Relaxed structures from a DFT study of one Mn atom on free-standing monolayer 1T-PtS2 with one S vacancy in the upper face

They can include metastable forms and reference structures, such as a clean host or a free molecule. Learned potentials proposed many of the starting structures, and made any amorphous part.

A slab (MnPt16S31, net moment 3 μB), relaxed in r2SCAN+rVV10:
48
Lattice="14.0943 0 0 -7.0471 12.206 0 0 0 16" pbc="T T F"
Mn 12.021 1.201 6.271
S 10.079 2.319 6.738
S 6.972 2.045 7.177
S 3.6 2.066 7.203
S -1.74 5.081 7.172
S 1.765 5.07 7.231
S 5.261 5.1 7.222
S 8.762 5.145 7.177
S 7.058 8.047 7.199
S -3.511 8.123 7.224
S 0.012 8.131 7.215
S 3.539 8.142 7.231
S -5.247 11.168 7.221
S -1.744 11.185 7.224
S 1.777 11.172 7.172
S -0.006 1.968 7.283
S 5.341 11.227 7.284
Pt 8.798 1.036 8.349
Pt 10.548 4.069 8.349
Pt 1.787 0.947 8.426
Pt 7.028 4.079 8.437
Pt 7.123 10.188 8.427
Pt 5.286 1.011 8.482
Pt 3.51 4.048 8.489
Pt -0.014 4.052 8.461
Pt -1.745 7.103 8.457
Pt 1.773 7.114 8.471
Pt 5.297 7.142 8.488
Pt 8.815 7.12 8.481
Pt -3.491 10.153 8.471
Pt 0.024 10.167 8.457
Pt 3.531 10.192 8.461
Pt 12.473 0.936 8.731
S 8.814 3.048 9.613
S 7.116 0.01 9.687
S 10.565 0.046 9.685
S 1.738 2.986 9.713
S 12.291 3.033 9.686
S 5.293 3.051 9.721
S 10.597 6.038 9.687
S 0.01 6.066 9.696
S 3.525 6.102 9.729
S 7.052 6.096 9.72
S -1.726 9.133 9.717
S -5.282 9.185 9.711
S 1.799 9.165 9.696
S 5.332 9.208 9.712
S -3.549 12.186 9.713

A slab (MnPt16S31, net moment 3 μB), relaxed in r2SCAN+rVV10:
48
Lattice="14.0943 0 0 -7.0471 12.206 0 0 0 16" pbc="T T F"
Mn -0.001 0.003 6.098
S 0.008 2.051 7.264
S 3.586 2.073 7.346
S 10.421 2.115 7.274
S 7.04 7.976 7.277
S -5.269 11.191 7.264
S 5.289 11.193 7.268
S 7.032 2.034 7.388
S -1.767 5.108 7.379
S 1.765 5.106 7.392
S 5.275 5.078 7.389
S 8.794 5.081 7.379
S -3.509 8.125 7.379
S 0.005 8.142 7.392
S 3.512 8.131 7.387
S -1.744 11.185 7.391
S 1.749 11.186 7.386
Pt 1.749 1.011 8.502
Pt 12.363 1.024 8.497
Pt 7.068 10.197 8.496
Pt 5.269 1.016 8.637
Pt 8.817 1.022 8.621
Pt -0.007 4.098 8.622
Pt 3.511 4.058 8.638
Pt 7.039 4.067 8.635
Pt 10.561 4.067 8.609
Pt -1.76 7.123 8.64
Pt 1.763 7.126 8.646
Pt 5.292 7.13 8.622
Pt 8.801 7.117 8.61
Pt -3.503 10.154 8.622
Pt 0.004 10.173 8.646
Pt 3.513 10.168 8.621
S 3.44 0.007 9.833
S 10.651 0.035 9.806
S 1.724 2.978 9.834
S 12.341 2.984 9.803
S 5.354 9.211 9.807
S 8.754 9.2 9.804
S 7.048 0.007 9.887
S 5.275 3.048 9.89
S 8.811 3.053 9.871
S -0.002 6.129 9.902
S 3.528 6.104 9.888
S 7.047 6.108 9.872
S 10.567 6.103 9.879
S -1.741 9.143 9.902
S 1.753 9.152 9.901

A slab (MnPt16S31, net moment 3 μB), relaxed in r2SCAN+rVV10:
48
Lattice="14.0943 0 0 -7.0471 12.206 0 0 0 16" pbc="T T F"
S 0.147 2.18 6.338
S 5.233 10.989 6.339
S -5.291 11.192 6.406
S 10.547 2.048 6.537
S 3.582 2.066 6.479
S 1.775 5.078 6.506
S 5.312 5.07 6.529
S -3.52 8.124 6.497
S 0.003 8.136 6.524
S 3.538 8.13 6.506
S 7.049 8.072 6.479
S -1.748 11.192 6.497
S 7.102 2.025 6.558
S 8.845 5.043 6.558
S -1.763 5.087 6.552
S 1.76 11.19 6.553
Mn 12.529 0.904 7.205
Pt 1.746 1 7.61
Pt 7.054 10.194 7.61
Pt -3.537 10.179 7.702
Pt 5.277 1.015 7.757
Pt 8.823 0.989 7.846
Pt 3.529 4.049 7.763
Pt 0.015 4.078 7.774
Pt 7.067 4.057 7.799
Pt 10.602 4.07 7.846
Pt -1.763 7.129 7.775
Pt 1.775 7.113 7.754
Pt 5.305 7.125 7.763
Pt 8.807 7.128 7.757
Pt -0.008 10.169 7.775
Pt 3.523 10.154 7.774
S 3.44 0.002 8.932
S 8.765 9.226 8.932
S 1.752 2.981 8.97
S 5.286 3.039 9.025
S -3.534 6.138 9.033
S 0.013 6.118 9.029
S 3.535 6.097 9.004
S 7.058 6.108 9.025
S 1.755 9.136 9.029
S -1.791 9.171 9.003
S 5.342 9.198 8.971
S -0.035 12.198 9.033
S 8.829 3.04 9.078
S -1.695 3.332 9.244
S 3.314 12.008 9.244
Pt 12.032 1.191 9.662

A slab (MnPt16S31, net moment 1 μB), relaxed in r2SCAN+rVV10:
48
Lattice="14.0943 0 0 -7.0471 12.206 0 0 0 16" pbc="T T F"
S -0.049 2.044 6.689
S 3.528 2.067 6.733
S 10.494 2.079 6.652
S -1.801 5.104 6.74
S 1.72 5.1 6.748
S 7.021 8.118 6.733
S -0.039 8.16 6.749
S 3.49 8.166 6.748
S -5.336 11.218 6.728
S 1.727 11.214 6.74
S 5.253 11.227 6.689
S 7.013 2.047 6.763
S 5.251 5.105 6.758
S 8.781 5.108 6.763
S -3.564 8.158 6.758
S -1.8 11.213 6.758
Pt 1.706 1.046 7.933
Mn 12.233 1.075 7.883
Pt 6.994 10.205 7.933
Pt 5.25 1.034 8.015
Pt 8.797 1.039 7.988
Pt -0.046 4.069 7.973
Pt 3.482 4.082 8.001
Pt 7.014 4.088 8.002
Pt 10.546 4.068 7.988
Pt -1.798 7.137 7.996
Pt 1.728 7.14 7.992
Pt 5.253 7.149 8.001
Pt 8.776 7.142 8.014
Pt -3.573 10.2 7.988
Pt -0.033 10.195 7.996
Pt 3.5 10.211 7.973
S 3.44 0.033 9.224
S 7.037 0.023 9.247
S 10.615 0.036 9.228
S 1.699 3.043 9.22
S 12.323 2.995 9.229
S 8.786 3.065 9.24
S -0.036 6.104 9.233
S 3.486 6.125 9.243
S 10.545 6.1 9.247
S -1.803 9.178 9.243
S 1.743 9.184 9.232
S 5.262 9.213 9.22
S 8.738 9.21 9.224
Pt 13.883 0.122 9.348
S 5.249 3.075 9.254
S 7.009 6.123 9.254

A slab (MnPt16S31, net moment 3 μB), relaxed in r2SCAN+rVV10:
48
Lattice="14.0943 0 0 -7.0471 12.206 0 0 0 16" pbc="T T F"
S 0.454 2.305 6.476
S 10.037 2.266 6.553
Mn 12.295 2.14 6.682
S -1.786 5.1 6.848
S 1.818 5.171 6.918
S 6.941 2.025 7.014
S 3.611 2.058 6.951
S 5.295 5.111 6.995
S 8.776 5.121 7.006
S -3.552 8.142 6.999
S 7.068 8.107 7.048
S -0.009 8.159 6.974
S 3.537 8.17 7.02
S -5.341 11.171 6.967
S -1.796 11.213 7.013
S 1.746 11.177 6.973
S 5.336 11.233 7.109
Pt 1.647 1.02 8.08
Pt 10.548 4.043 8.126
Pt 0.046 4.108 8.06
Pt 8.782 1.03 8.161
Pt 3.51 4.072 8.208
Pt 7.023 4.073 8.247
Pt -1.771 7.117 8.197
Pt 1.762 7.144 8.229
Pt -3.564 10.185 8.231
Pt -0.021 10.181 8.236
Pt 7.042 10.156 8.203
Pt 5.237 1.015 8.296
Pt 5.288 7.14 8.271
Pt 8.81 7.112 8.283
Pt 3.513 10.198 8.251
Pt 12.778 0.669 8.659
S -1.625 2.962 9.343
S 10.637 0.091 9.381
S 1.704 3.037 9.35
S 8.824 3.045 9.428
S -0.016 6.062 9.42
S 3.342 0.024 9.456
S 5.249 3.069 9.504
S -3.476 6.026 9.464
S 3.506 6.106 9.477
S 7.04 6.093 9.524
S -1.784 9.141 9.469
S -5.3 9.186 9.515
S 1.744 9.183 9.493
S 5.283 9.191 9.52
S 0.031 12.203 9.507

A slab (MnPt16S31, net moment 1 μB), relaxed in r2SCAN+rVV10:
48
Lattice="14.0943 0 0 -7.0471 12.206 0 0 0 16" pbc="T T F"
S 0.162 2.357 6.509
S 5.076 10.874 6.517
S -5.348 11.211 6.53
S 3.571 2.098 6.631
S 7.004 8.046 6.632
S 7.115 2.009 6.716
S 10.634 1.984 6.692
S 8.853 5.02 6.715
S 1.761 5.118 6.726
S 5.303 5.063 6.709
S -3.548 8.126 6.656
S 3.485 8.104 6.728
S -1.775 11.196 6.656
Pt 12.666 0.815 6.807
S -1.754 5.108 6.759
S -0.028 8.141 6.751
S 1.735 11.152 6.761
Pt 1.702 1.042 7.725
Pt 6.984 10.191 7.728
Pt -3.584 10.193 7.845
Pt 5.257 1.023 7.907
Pt 8.779 7.122 7.906
Pt 8.843 0.97 8.009
Pt 7.07 4.042 7.962
Pt 10.618 4.042 8.008
Pt 3.521 4.06 7.95
Pt 0.026 4.152 8.01
Pt -1.806 7.145 7.979
Pt 1.73 7.126 8.004
Pt 5.281 7.107 7.951
Pt 3.453 10.089 8.013
Pt -0.055 10.178 7.98
S 3.396 0.019 9.062
S 8.719 9.234 9.063
S 6.989 0.021 9.194
Mn 12.162 1.103 9.233
S 1.753 2.99 9.157
S 5.284 3.035 9.187
S 8.838 3.022 9.229
S 3.519 6.092 9.222
S 7.05 6.093 9.187
S 10.512 6.122 9.193
S -1.863 9.199 9.181
S 5.323 9.173 9.16
S -0.038 6.169 9.283
S 1.673 9.134 9.284
S -1.7 3.386 9.489
S 3.253 11.966 9.491

A slab (MnPt16S31, net moment 3 μB), relaxed in r2SCAN+rVV10:
48
Lattice="14.0943 0 0 -7.0471 12.206 0 0 0 16" pbc="T T F"
S 0.207 2.369 6.494
S 5.099 10.841 6.492
S -5.301 11.198 6.514
S 3.66 2.119 6.652
S 1.765 5.134 6.724
S 5.31 5.071 6.73
S 7.042 7.977 6.652
S -3.548 8.131 6.719
S 3.484 8.11 6.723
S -1.768 11.214 6.719
S 7.086 2.035 6.786
S 10.518 2.065 6.815
S -1.798 5.131 6.809
S 8.828 5.052 6.786
S -0.037 8.159 6.779
S 1.705 11.198 6.809
Pt 13.276 0.472 7.047
Pt 1.796 1.111 7.675
Pt 6.984 10.096 7.674
Pt -3.581 10.205 7.896
Pt 5.271 1.032 7.984
Pt 3.534 4.086 7.959
Pt 7.05 4.067 8.022
Pt 0.009 4.157 8.004
Pt 1.729 7.139 8.015
Pt 5.275 7.102 7.959
Pt 8.789 7.126 7.984
Pt -1.802 7.161 8.03
Pt 3.452 10.119 8.003
Pt -0.056 10.186 8.03
Pt 8.775 1 8.096
Pt 10.569 4.107 8.096
Mn 11.699 1.383 8.666
S 3.379 0.043 9.085
S 1.762 3.013 9.132
S 5.32 9.173 9.132
S 8.699 9.259 9.085
S 5.266 3.062 9.245
S 3.506 6.113 9.235
S 7.028 6.115 9.245
S -1.861 9.212 9.24
S 6.975 0.002 9.29
S 8.785 3.065 9.335
S -0.025 6.168 9.298
S 10.532 6.165 9.29
S 1.694 9.144 9.298
S -1.694 3.389 9.508
S 3.265 11.979 9.508

A slab (MnPt16S31, net moment 1 μB), relaxed in r2SCAN+rVV10:
48
Lattice="14.0943 0 0 -7.0471 12.206 0 0 0 16" pbc="T T F"
S 3.665 2.082 6.68
S 10.488 2.082 6.679
S 7.077 7.991 6.68
S 0.03 8.12 6.744
S 0.03 2.001 6.75
S 7.077 2.017 6.757
S -1.735 5.065 6.75
S 1.795 5.065 6.751
S 5.314 5.069 6.757
S 8.839 5.069 6.757
S -3.498 8.119 6.751
S 3.558 8.119 6.751
S -5.27 11.18 6.751
S -1.734 11.176 6.751
S 1.793 11.176 6.75
S 5.329 11.18 6.75
Pt 1.801 1.006 7.964
Pt 5.317 1.004 8.002
Pt 8.836 1.004 8.001
Pt 12.352 1.006 7.963
Pt 0.03 4.048 7.99
Pt 3.558 4.051 8.002
Pt 7.077 4.051 7.999
Pt 10.596 4.051 8.001
Pt -1.733 7.103 7.995
Pt 1.792 7.103 7.995
Pt 5.317 7.099 8.002
Pt 8.836 7.099 8.002
Pt 7.077 10.143 7.964
Pt -3.497 10.156 7.991
Pt 0.03 10.155 7.995
Pt 3.556 10.156 7.99
S -1.724 3.015 9.235
S 1.783 3.015 9.236
S 0.03 6.084 9.24
S -1.734 9.138 9.24
S 1.793 9.139 9.24
S -5.268 9.154 9.236
S 5.328 9.154 9.236
S -3.514 12.192 9.236
S 3.574 12.192 9.235
S 5.318 3.036 9.253
S 8.836 3.036 9.252
S -3.487 6.09 9.258
S 3.546 6.09 9.258
S 7.077 6.083 9.253
Mn -7.018 12.189 9.321
S 0.03 12.181 9.258

A slab (MnPt16S31, net moment 3 μB), relaxed in r2SCAN+rVV10:
48
Lattice="14.0943 0 0 -7.0471 12.206 0 0 0 16" pbc="T T F"
Mn 5.813 9.207 6.369
S 7.093 7.374 6.535
S 3.556 8.181 6.908
S 5.254 4.96 7.05
S -3.516 8.147 7.018
S -0.012 8.158 7.045
S 5.241 11.36 6.997
S 7.044 2.008 7.108
S 0 2.091 7.135
S 3.558 2.074 7.106
S 10.485 2.12 7.096
S 8.853 4.976 7.076
S -1.777 5.092 7.113
S 1.764 5.081 7.087
S -1.776 11.214 7.083
S 1.752 11.232 7.072
S -5.321 11.276 7.065
Pt 5.302 7.049 8.176
Pt 8.8 7.091 8.199
Pt 1.719 1.06 8.312
Pt 12.384 1.097 8.335
Pt 7.047 4.031 8.331
Pt 1.766 7.147 8.274
Pt -1.771 7.152 8.313
Pt -3.561 10.188 8.277
Pt -0.008 10.192 8.31
Pt 3.533 10.209 8.262
Pt 7.046 10.375 8.316
Pt 5.252 1.012 8.363
Pt 8.826 1.022 8.37
Pt -0.001 4.114 8.369
Pt 3.509 4.062 8.367
Pt 10.579 4.079 8.403
S 5.359 9.171 9.42
S 8.693 9.185 9.399
S 7.032 6.108 9.477
S 3.552 6.176 9.537
S -1.788 9.185 9.543
S 1.799 9.182 9.516
S -1.719 3.046 9.631
S 5.277 3.05 9.612
S 1.724 3.057 9.63
S 8.801 3.053 9.63
S -3.563 6.194 9.571
S 0.036 6.189 9.557
S -3.6 12.194 9.57
S -0.008 12.196 9.593
S 3.579 12.201 9.572

A slab (MnPt16S31, net moment 3 μB), relaxed in r2SCAN+rVV10:
48
Lattice="14.0943 0 0 -7.0471 12.206 0 0 0 16" pbc="T T F"
S -0.177 2.368 6.512
S -5.096 10.882 6.511
S 5.33 11.225 6.531
S 10.505 2.112 6.632
S 7.072 8.059 6.632
S 3.441 1.998 6.69
S 6.961 2.022 6.715
S 5.223 5.034 6.715
S -1.78 5.13 6.728
S 8.774 5.077 6.71
S -3.504 8.116 6.729
S 3.529 8.139 6.656
S 1.756 11.209 6.656
Pt 1.412 0.825 6.807
S 1.735 5.122 6.759
S 0.009 8.154 6.752
S -1.754 11.164 6.76
Pt 12.374 1.056 7.728
Pt 7.092 10.204 7.729
Pt 3.565 10.207 7.846
Pt 8.818 1.036 7.907
Pt 5.297 7.135 7.907
Pt 5.231 0.983 8.007
Pt 3.458 4.056 8.007
Pt 7.005 4.056 7.963
Pt 10.554 4.073 7.952
Pt -0.043 4.165 8.011
Pt -1.749 7.139 8.005
Pt 8.795 7.12 7.952
Pt 1.787 7.158 7.98
Pt -3.472 10.103 8.012
Pt 0.036 10.191 7.981
S 10.678 0.032 9.064
S 5.357 9.248 9.064
S 7.085 0.035 9.193
Mn 1.905 1.111 9.236
S 5.237 3.035 9.228
S 8.791 3.048 9.187
S 12.323 3.004 9.159
S 3.563 6.135 9.193
S 7.025 6.106 9.187
S 10.556 6.106 9.224
S 1.844 9.213 9.182
S 8.753 9.186 9.16
S 0.02 6.183 9.284
S -1.693 9.149 9.284
S 1.682 3.397 9.488
S -3.274 11.981 9.489

A slab (MnPt16S31, net moment 3 μB), relaxed in r2SCAN+rVV10:
48
Lattice="14.0943 0 0 -7.0471 12.206 0 0 0 16" pbc="T T F"
S 0.165 2.365 6.514
S 5.082 10.88 6.513
S -5.341 11.222 6.535
S 3.575 2.108 6.634
S 7.009 8.056 6.634
S 7.119 2.019 6.716
S 10.639 1.995 6.689
S 8.858 5.031 6.716
S 1.766 5.127 6.73
S 5.308 5.073 6.711
S -3.542 8.136 6.659
S 3.49 8.113 6.73
S -1.77 11.206 6.659
Pt 12.667 0.823 6.803
S -1.747 5.118 6.761
S -0.022 8.15 6.754
S 1.741 11.16 6.76
Pt 1.707 1.052 7.732
Pt 6.99 10.202 7.731
Pt -3.577 10.203 7.849
Pt 5.263 1.033 7.909
Pt 8.784 7.132 7.909
Pt 8.85 0.98 8.007
Pt 3.526 4.07 7.953
Pt 7.076 4.052 7.964
Pt 10.623 4.051 8.007
Pt 0.03 4.161 8.013
Pt 1.736 7.135 8.008
Pt 5.286 7.117 7.953
Pt -1.8 7.155 7.982
Pt 3.459 10.099 8.013
Pt -0.049 10.188 7.982
S 3.404 0.029 9.067
S 8.724 9.244 9.067
S 6.997 0.032 9.194
Mn 12.186 1.101 9.234
S 1.759 3.001 9.162
S 5.29 3.044 9.188
S 8.844 3.031 9.228
S 3.525 6.102 9.225
S 7.056 6.103 9.188
S 10.518 6.131 9.195
S -1.856 9.209 9.185
S 5.327 9.183 9.162
S -0.034 6.179 9.286
S 1.68 9.146 9.286
S -1.696 3.389 9.487
S 3.263 11.98 9.487
